Relaxed structures from a DFT study of interstitial F in amorphous In-Zn oxide (In:Zn = 5:1)

They can include metastable forms and reference structures, such as a clean host or a free molecule. Learned potentials proposed many of the starting structures, and made any amorphous part.

A periodic cell (FIn60O102Zn12, charge -1), relaxed in r2SCAN:
175
Lattice="13.2382 0 0 0 13.2382 0 0 0 13.2382" pbc="T T T"
O 7.323 2.024 0.178
O 3.699 11.615 0.151
In 12.981 12.14 0.164
In 11.082 1.69 0.277
Zn 7.264 8.005 0.319
Zn 7.872 0.164 0.59
O 5.834 6.622 0.604
O 12.483 8.431 0.567
In 9.37 10.484 0.557
In 5.327 1.919 0.72
O 2.088 8.5 0.744
In 5.695 10.982 0.76
In 3.981 7.556 0.934
O 10.251 3.443 0.995
O 1.349 3.382 1.087
O 10.688 6.141 1.065
O 11.145 11.42 1.081
In 2.511 10.375 1.334
O 5.991 13.019 1.259
In 3.292 4.233 1.369
In 0.72 7.127 1.499
O 12.372 0.7 1.611
O 9.436 0.777 1.602
O 2.638 6.101 1.632
In 1.204 1.437 1.692
O 4.532 9.556 1.699
O 7.93 4.744 1.76
O 7.649 10.846 1.792
O 0.651 11.147 1.783
O 3.639 2.214 1.967
In 8.419 2.72 2.139
O 7.77 7.758 2.24
O 10.069 9.177 2.158
In 12.131 9.727 2.163
Zn 9.687 7.239 2.299
O 13.156 5.493 2.421
In 11.269 4.571 2.481
In 6.499 6.018 2.592
In 10.86 12.807 2.706
O 6.436 2.057 2.834
O 4.654 4.721 3.196
O 4.895 7.38 3.197
In 6.106 13.208 3.335
O 1.529 0.407 3.409
In 8.275 9.576 3.374
O 13.036 8.233 3.484
O 2.427 10.073 3.546
O 12.6 3.164 3.581
O 9.793 3.374 3.706
O 12.084 11.338 3.678
O 10.436 6.081 3.77
In 4.581 9.4 3.806
In 4.481 2.76 3.857
In 0.945 11.656 3.909
In 0.778 4.609 4.093
O 5.004 11.458 4.152
O 10.226 0.516 4.4
O 9.5 10.915 4.459
O 4.552 0.803 4.564
In 3.947 6.233 4.601
O 2.356 3.233 4.721
O 1.885 6.389 4.661
F 8.994 8.045 4.684
O 6.588 9.347 4.713
In 11.249 2.24 4.834
O 7.02 5.806 4.765
Zn 11.803 7.075 4.753
In 1.447 8.581 4.823
In 9.034 4.936 4.911
O 7.194 13.035 5.123
In 1.493 1.297 5.333
In 11.355 10.236 5.332
Zn 3.714 12.409 5.34
O 3.6 8.419 5.44
Zn 7.19 7.626 5.463
O 0.313 10.223 5.564
O 12.859 5.601 5.692
O 1.885 12.383 5.716
In 9.234 12.537 5.732
O 12.753 1.088 5.788
O 5.099 3.117 5.926
O 7.995 3.305 5.881
In 6.289 11.095 5.908
O 11.254 8.365 6.121
Zn 6.489 4.465 6.237
In 5.807 1.123 6.282
O 9.924 5.452 6.705
O 3.709 5.607 6.66
O 10.966 2.811 6.899
In 3.236 3.483 6.892
In 1.506 6.048 6.856
O 11.221 11.721 6.885
O 4.968 12.47 6.921
O 2.851 1.452 6.993
O 1.436 8.109 7.094
O 8.049 11.244 7.096
O 7.804 7.759 7.221
O 1.182 4.023 7.294
In 11.818 4.72 7.303
In 0.783 11.282 7.285
O 9.546 0.59 7.419
In 9.881 7.395 7.494
In 3.506 8.83 7.491
O 5.421 9.84 7.512
In 11.772 0.74 7.617
In 8.855 2.617 7.578
O 6.937 1.328 7.958
O 6.51 5.03 8.035
O 0.389 13.084 8.243
O 11.85 6.728 8.31
In 7.471 9.471 8.281
O 2.58 10.645 8.277
In 8.044 12.812 8.615
In 10.947 10.66 8.676
In 2.324 0.581 8.791
In 4.707 5.681 8.764
In 0.114 8.026 8.835
O 9.641 9.107 8.818
O 12.934 10.111 8.784
In 4.682 11.421 8.87
O 4.07 7.623 9.038
O 3.511 3.951 9.055
O 1.372 6.188 9.203
O 12.302 4.206 9.325
In 1.232 4.057 9.417
O 8.958 3.395 9.502
O 9.358 6.43 9.504
O 6.733 11.372 9.498
O 4.237 0.116 9.618
Zn 5.81 1.219 9.618
O 11.514 1.215 9.671
In 7.699 5.23 9.741
O 9.616 11.825 9.699
O 1.566 2.071 10.075
Zn 11.3 6.012 10.077
O 7.196 8.751 10.225
O 7.732 0.615 10.448
O 5.851 2.936 10.435
In 10.919 3.152 10.531
O 5.857 6.118 10.549
O 4.062 10.226 10.54
In 1.933 10.456 10.469
O 1.742 12.6 10.515
O 1.139 8.515 10.621
In 9.347 8.054 10.841
In 5.164 8.331 10.784
In 0.039 0.863 10.931
In 3.899 3.231 11.145
O 11.551 7.817 11.078
In 9.836 13.226 11.148
In 2.033 6.701 11.23
In 7.633 10.679 11.229
In 7.717 2.499 11.38
O 2.127 4.478 11.423
O 10.894 4.976 11.696
O 7.728 4.542 11.818
O 9.75 1.949 11.87
O 9.458 9.838 11.861
O 3.798 7.363 12.033
Zn 12.901 9.03 11.978
O 12.524 2.607 12.067
O 0.536 10.717 12.084
In 3.044 13.042 12.085
O 11.724 13.182 12.095
O 4.172 1.45 12.251
Zn 5.963 5.354 12.37
O 8.617 7.111 12.558
O 6.391 9.593 12.618
O 8.514 12.151 12.556
In 0.411 4.186 12.701
O 0.403 6.23 12.652
Zn 11.648 6.806 12.789
O 1.253 0.427 13.051
O 4.703 3.971 13.061
In 9.21 5.141 13.17

A periodic cell (FIn60O102Zn12, charge -1), relaxed in HSE06:
175
Lattice="13.2382 0 0 0 13.2382 0 0 0 13.2382" pbc="T T T"
In 12.957 12.119 0.141
O 7.307 2.009 0.163
O 3.675 11.598 0.178
In 11.057 1.706 0.27
Zn 7.245 7.997 0.32
Zn 7.86 0.158 0.612
O 5.811 6.615 0.614
O 12.508 8.411 0.581
In 9.363 10.49 0.554
In 5.327 1.907 0.698
O 2.091 8.487 0.786
In 5.676 10.974 0.796
In 3.972 7.55 0.91
O 10.235 3.444 1.007
O 1.389 3.348 1.088
O 10.667 6.126 1.069
O 11.135 11.419 1.074
O 5.979 13.003 1.279
In 3.323 4.215 1.385
In 2.502 10.359 1.364
In 0.73 7.101 1.503
O 12.324 0.713 1.604
O 9.427 0.779 1.604
O 2.654 6.077 1.594
In 1.11 1.438 1.712
O 7.902 4.738 1.741
O 4.525 9.538 1.716
O 7.653 10.841 1.786
O 0.641 11.146 1.763
O 3.71 2.23 1.982
In 8.417 2.731 2.147
O 10.07 9.182 2.138
O 7.766 7.763 2.238
In 12.132 9.714 2.155
Zn 9.684 7.241 2.309
O 13.166 5.474 2.424
In 11.263 4.573 2.485
In 6.506 6.029 2.601
In 10.855 12.805 2.698
O 6.476 2.04 2.849
O 4.662 4.718 3.216
O 4.909 7.372 3.232
In 6.109 13.212 3.344
O 1.482 0.417 3.408
In 8.281 9.588 3.364
O 13.04 8.237 3.489
O 2.419 10.089 3.548
O 12.578 3.176 3.592
O 9.782 3.379 3.714
O 12.082 11.325 3.659
O 10.446 6.071 3.773
In 4.592 9.393 3.814
In 4.521 2.759 3.864
In 0.935 11.655 3.897
In 0.763 4.603 4.113
O 5.016 11.45 4.149
O 10.257 0.504 4.401
O 9.501 10.916 4.459
O 4.571 0.805 4.564
In 3.933 6.221 4.59
F 9.008 8.055 4.645
O 2.343 3.227 4.722
O 1.884 6.39 4.654
O 6.602 9.359 4.706
In 11.238 2.245 4.843
O 7.053 5.803 4.766
Zn 11.797 7.074 4.776
In 1.446 8.588 4.817
In 9.052 4.939 4.93
O 7.207 13.025 5.116
In 1.487 1.293 5.337
In 11.359 10.243 5.323
Zn 3.72 12.408 5.332
O 3.585 8.443 5.436
Zn 7.219 7.633 5.454
O 0.316 10.227 5.558
O 12.875 5.601 5.716
O 1.883 12.382 5.687
In 9.249 12.536 5.73
O 12.756 1.134 5.814
O 5.112 3.09 5.939
O 8.027 3.33 5.917
In 6.304 11.095 5.904
O 11.241 8.386 6.119
In 5.824 1.097 6.284
Zn 6.501 4.456 6.25
O 3.719 5.585 6.634
O 9.951 5.51 6.693
In 1.534 6.043 6.845
O 10.963 2.849 6.889
In 3.242 3.467 6.885
O 11.206 11.709 6.865
O 4.979 12.458 6.899
O 2.815 1.455 7.001
O 1.452 8.092 7.084
O 8.048 11.258 7.103
O 7.834 7.813 7.206
O 1.216 4.04 7.302
In 11.806 4.75 7.317
In 0.8 11.277 7.27
O 9.579 0.597 7.407
In 9.888 7.429 7.512
In 3.516 8.842 7.479
O 5.43 9.853 7.516
In 11.796 0.76 7.628
In 8.876 2.603 7.588
O 6.964 1.298 7.942
O 6.518 5.05 8.044
O 0.404 13.062 8.229
O 11.848 6.763 8.33
In 7.474 9.487 8.294
O 2.578 10.634 8.268
In 8.088 12.807 8.62
O 12.931 10.099 8.745
In 10.958 10.661 8.654
In 2.316 0.582 8.805
In 4.711 5.662 8.759
In 0.142 8.031 8.806
O 9.635 9.134 8.844
In 4.696 11.422 8.864
O 3.525 3.943 9.05
O 4.092 7.605 8.985
O 1.381 6.189 9.208
O 12.304 4.238 9.326
In 1.234 4.062 9.407
O 4.244 0.115 9.547
O 8.964 3.405 9.493
O 9.334 6.457 9.508
O 6.754 11.386 9.509
Zn 5.829 1.2 9.598
O 11.583 1.282 9.651
In 7.702 5.235 9.748
O 9.702 11.889 9.671
O 1.551 2.075 10.07
Zn 11.284 6.035 10.088
O 7.151 8.76 10.225
O 7.76 0.621 10.435
O 5.846 2.896 10.451
In 10.924 3.166 10.527
O 5.842 6.105 10.546
O 4.053 10.209 10.506
In 1.932 10.462 10.463
O 1.76 12.61 10.545
O 1.133 8.518 10.605
In 5.131 8.306 10.74
In 0.03 0.894 10.945
In 9.333 8.061 10.856
In 3.904 3.214 11.139
O 11.515 7.814 11.124
In 2.01 6.695 11.223
In 9.807 13.202 11.192
In 7.566 10.661 11.258
In 7.721 2.494 11.374
O 2.136 4.468 11.403
O 10.846 4.97 11.683
O 7.724 4.53 11.807
O 9.758 1.942 11.851
O 9.394 9.843 11.866
O 3.766 7.382 12.01
Zn 12.896 9.013 11.977
O 12.525 2.628 12.093
O 0.507 10.717 12.05
O 11.717 13.196 12.087
In 2.993 13.041 12.16
O 4.137 1.433 12.253
Zn 5.961 5.343 12.373
O 8.592 7.102 12.549
O 6.364 9.607 12.649
O 8.484 12.146 12.557
In 0.471 4.16 12.708
O 0.407 6.198 12.652
Zn 11.651 6.78 12.806
O 4.692 3.955 13.046
O 1.208 0.424 13.082
In 9.195 5.142 13.166

A periodic cell (In60O102Zn12), relaxed in r2SCAN:
174
Lattice="13.2382 0 0 0 13.2382 0 0 0 13.2382" pbc="T T T"
O 3.689 11.609 0.129
O 7.326 2.023 0.181
In 13.007 12.164 0.165
In 11.092 1.704 0.272
Zn 7.272 8.019 0.356
In 9.398 10.509 0.525
Zn 7.873 0.159 0.579
O 5.855 6.644 0.635
O 12.467 8.422 0.573
In 5.331 1.924 0.734
O 2.082 8.49 0.746
In 5.678 10.984 0.722
In 3.979 7.556 0.947
O 10.249 3.446 1.006
O 1.322 3.423 1.147
O 10.717 6.125 1.058
O 11.166 11.425 1.076
In 2.499 10.373 1.319
O 5.989 13.012 1.257
In 3.29 4.242 1.381
In 0.713 7.125 1.521
O 12.389 0.715 1.602
O 9.443 0.777 1.59
In 1.234 1.451 1.708
O 2.64 6.11 1.694
O 4.533 9.556 1.695
O 7.652 10.845 1.74
O 7.928 4.739 1.753
O 0.651 11.157 1.796
O 3.62 2.213 1.966
In 8.417 2.714 2.13
Zn 9.702 7.255 2.209
O 10.062 9.193 2.172
In 12.141 9.739 2.159
O 7.792 7.753 2.352
In 11.233 4.584 2.514
O 13.092 5.561 2.522
In 6.494 5.985 2.604
In 10.892 12.832 2.684
O 6.424 2.055 2.829
O 4.658 4.709 3.206
O 4.921 7.375 3.231
In 8.259 9.623 3.321
In 6.105 13.2 3.333
O 1.527 0.401 3.42
O 13.051 8.256 3.476
O 2.425 10.071 3.547
O 12.575 3.167 3.586
O 9.785 3.368 3.719
O 12.066 11.34 3.687
O 10.304 6.149 3.779
In 4.57 9.399 3.801
In 4.465 2.745 3.864
In 0.937 11.651 3.918
In 0.773 4.591 4.102
O 5.023 11.432 4.173
O 10.212 0.484 4.391
O 9.452 10.819 4.524
O 4.554 0.785 4.566
In 3.921 6.221 4.595
O 2.348 3.225 4.727
O 1.869 6.395 4.675
Zn 11.835 7.04 4.653
O 6.645 9.324 4.689
In 11.245 2.209 4.83
O 7.03 5.804 4.771
In 1.457 8.584 4.83
In 9.025 4.898 4.949
O 7.201 13.02 5.114
In 1.487 1.276 5.344
In 11.362 10.223 5.34
Zn 7.059 7.592 5.427
O 3.611 8.423 5.449
Zn 3.719 12.395 5.357
O 0.291 10.198 5.588
O 12.838 5.602 5.672
O 1.885 12.355 5.725
In 9.239 12.509 5.738
O 12.744 1.049 5.777
O 5.084 3.106 5.933
O 7.968 3.281 5.895
O 10.969 8.303 5.868
In 6.304 11.084 5.914
In 5.822 1.115 6.278
Zn 6.471 4.438 6.269
O 9.906 5.399 6.75
O 3.694 5.602 6.662
O 10.974 2.791 6.893
In 3.216 3.482 6.894
In 1.489 6.061 6.86
O 11.198 11.7 6.885
O 4.978 12.462 6.926
O 2.833 1.45 6.998
O 7.919 7.879 7.026
O 1.435 8.114 7.115
O 8.048 11.254 7.109
O 1.158 4.04 7.3
In 11.831 4.7 7.288
In 0.789 11.266 7.306
O 9.546 0.581 7.418
In 9.91 7.369 7.494
In 3.507 8.831 7.503
O 5.445 9.818 7.503
In 11.767 0.726 7.616
In 8.869 2.607 7.583
O 6.935 1.333 7.961
O 6.521 5.155 8.007
O 11.874 6.753 8.26
In 7.504 9.465 8.266
O 2.591 10.644 8.299
O 0.378 13.072 8.256
In 8.037 12.819 8.62
In 10.94 10.663 8.698
In 2.324 0.573 8.797
In 4.691 5.688 8.769
O 9.657 9.088 8.814
O 12.919 10.095 8.779
In 0.131 8.023 8.891
In 4.698 11.418 8.872
O 3.507 3.952 9.054
O 4.066 7.629 9.055
O 1.371 6.189 9.238
O 12.292 4.23 9.325
In 1.232 4.061 9.427
O 8.949 3.4 9.503
O 9.352 6.431 9.5
O 6.74 11.365 9.498
O 4.24 0.115 9.625
Zn 5.809 1.226 9.624
O 11.491 1.219 9.667
In 7.69 5.221 9.743
O 9.602 11.822 9.709
Zn 11.31 6.014 10.043
O 1.543 2.071 10.059
O 7.218 8.73 10.201
O 5.869 2.964 10.412
O 7.73 0.625 10.452
In 10.915 3.165 10.529
In 1.977 10.46 10.511
O 1.744 12.603 10.527
O 5.853 6.112 10.559
O 4.097 10.223 10.55
O 1.168 8.524 10.657
In 5.184 8.325 10.791
In 0.027 0.861 10.908
In 9.364 8.039 10.853
In 9.845 0.007 11.136
O 11.587 7.808 11.054
In 3.931 3.256 11.151
In 7.657 10.672 11.213
In 2.05 6.699 11.258
In 7.718 2.508 11.385
O 2.146 4.47 11.436
O 10.887 4.995 11.686
O 7.731 4.556 11.825
O 9.485 9.835 11.843
O 9.754 1.964 11.872
Zn 12.927 9.031 12.004
O 12.525 2.613 12.056
O 3.821 7.352 12.053
O 0.581 10.714 12.127
In 3.054 13.072 12.084
O 11.734 13.184 12.09
O 4.2 1.468 12.244
Zn 5.972 5.373 12.39
O 8.529 12.153 12.542
O 8.652 7.14 12.619
O 6.408 9.58 12.608
In 0.432 4.165 12.702
O 0.425 6.213 12.683
Zn 11.676 6.778 12.763
O 1.276 0.455 13.065
O 4.713 3.988 13.083
In 9.222 5.133 13.169

A periodic cell (In60O102Zn12), relaxed in HSE06:
174
Lattice="13.2382 0 0 0 13.2382 0 0 0 13.2382" pbc="T T T"
In 12.983 12.142 0.142
O 7.309 2.011 0.167
O 3.67 11.59 0.162
In 11.07 1.722 0.267
Zn 7.255 8.013 0.36
In 9.39 10.517 0.525
Zn 7.864 0.157 0.597
O 5.834 6.642 0.646
O 12.494 8.405 0.586
In 5.33 1.913 0.717
O 2.084 8.483 0.774
In 5.662 10.974 0.765
In 3.969 7.553 0.904
O 10.234 3.449 1.018
O 1.366 3.388 1.137
O 10.7 6.111 1.06
O 11.157 11.423 1.071
O 5.982 12.994 1.278
In 3.32 4.227 1.397
In 2.494 10.356 1.355
In 0.725 7.102 1.522
O 12.349 0.731 1.595
O 9.437 0.782 1.593
In 1.156 1.448 1.722
O 7.901 4.738 1.738
O 2.665 6.095 1.656
O 4.529 9.528 1.714
O 7.658 10.838 1.741
O 0.642 11.153 1.774
O 3.682 2.226 1.98
In 8.413 2.727 2.136
Zn 9.704 7.257 2.215
O 10.065 9.199 2.158
In 12.143 9.727 2.152
O 7.798 7.759 2.359
In 11.229 4.589 2.517
O 13.113 5.532 2.506
In 6.503 5.998 2.616
In 10.89 12.835 2.676
O 6.459 2.039 2.838
O 4.666 4.703 3.223
O 4.954 7.364 3.292
In 8.268 9.631 3.317
In 6.114 13.205 3.341
O 1.481 0.412 3.42
O 13.056 8.254 3.481
O 2.419 10.087 3.545
O 12.55 3.186 3.604
O 9.775 3.379 3.724
O 12.067 11.329 3.667
O 10.322 6.145 3.779
In 4.583 9.387 3.812
In 4.497 2.74 3.87
In 0.929 11.651 3.904
In 0.758 4.588 4.122
O 5.037 11.419 4.169
O 10.243 0.473 4.393
O 9.454 10.817 4.524
O 4.573 0.783 4.563
In 3.911 6.201 4.586
O 2.336 3.22 4.726
O 1.873 6.395 4.666
Zn 11.829 7.045 4.684
O 6.665 9.333 4.689
In 11.229 2.217 4.841
O 7.066 5.804 4.776
In 1.458 8.591 4.823
In 9.044 4.905 4.964
O 7.213 13.01 5.108
In 1.479 1.273 5.348
In 11.369 10.231 5.329
Zn 3.724 12.389 5.344
Zn 7.073 7.596 5.435
O 3.59 8.454 5.447
O 0.297 10.203 5.578
O 12.855 5.605 5.696
O 1.883 12.356 5.695
In 9.254 12.507 5.737
O 12.745 1.101 5.806
O 5.096 3.076 5.943
O 8.004 3.305 5.927
O 10.975 8.328 5.882
In 6.318 11.083 5.911
In 5.832 1.085 6.281
Zn 6.484 4.424 6.279
O 3.707 5.579 6.636
O 9.933 5.463 6.732
In 1.521 6.054 6.848
O 10.967 2.83 6.884
In 3.224 3.465 6.889
O 11.183 11.687 6.863
O 4.985 12.447 6.903
O 2.798 1.452 7.005
O 7.928 7.914 7.034
O 1.45 8.094 7.102
O 8.046 11.266 7.115
O 1.193 4.056 7.305
In 11.816 4.733 7.301
In 0.803 11.265 7.288
O 9.578 0.586 7.406
In 9.909 7.406 7.508
In 3.515 8.846 7.492
O 5.452 9.833 7.508
In 11.79 0.752 7.628
In 8.884 2.591 7.594
O 6.96 1.301 7.944
O 6.524 5.142 8.021
O 0.393 13.053 8.241
O 11.864 6.789 8.283
In 7.504 9.478 8.28
O 2.586 10.635 8.287
In 8.08 12.812 8.627
O 12.913 10.083 8.733
In 10.948 10.664 8.673
In 2.316 0.575 8.811
In 4.698 5.665 8.765
O 9.645 9.114 8.834
In 0.157 8.029 8.851
In 4.711 11.421 8.866
O 3.521 3.944 9.05
O 4.091 7.609 8.996
O 1.376 6.191 9.24
O 12.293 4.259 9.322
In 1.233 4.065 9.414
O 8.956 3.41 9.493
O 9.327 6.461 9.505
O 6.758 11.382 9.512
O 4.247 0.115 9.554
Zn 5.827 1.21 9.603
O 11.553 1.28 9.651
In 7.696 5.226 9.746
O 9.685 11.881 9.684
O 1.528 2.076 10.052
Zn 11.293 6.038 10.055
O 7.174 8.745 10.205
O 7.762 0.633 10.438
O 5.86 2.922 10.435
In 10.92 3.179 10.524
O 4.082 10.206 10.514
In 1.969 10.466 10.498
O 5.843 6.101 10.555
O 1.157 8.527 10.634
O 1.764 12.614 10.555
In 5.15 8.303 10.741
In 0.019 0.893 10.923
In 9.347 8.046 10.87
O 11.544 7.806 11.101
In 3.93 3.237 11.15
In 2.022 6.694 11.245
In 7.59 10.657 11.245
In 9.821 13.227 11.176
In 7.722 2.503 11.381
O 2.152 4.46 11.414
O 10.844 4.989 11.673
O 7.729 4.545 11.815
O 9.762 1.96 11.856
O 9.418 9.839 11.852
O 3.789 7.367 12.019
Zn 12.915 9.018 11.998
O 12.526 2.634 12.08
O 0.539 10.718 12.081
O 11.73 13.2 12.084
In 3.007 13.063 12.157
O 4.161 1.45 12.254
Zn 5.972 5.362 12.393
O 8.503 12.151 12.543
O 8.629 7.132 12.616
O 6.383 9.597 12.642
In 0.488 4.143 12.707
O 0.429 6.184 12.68
Zn 11.679 6.754 12.778
O 1.236 0.444 13.096
O 4.702 3.975 13.069
In 9.209 5.135 13.164
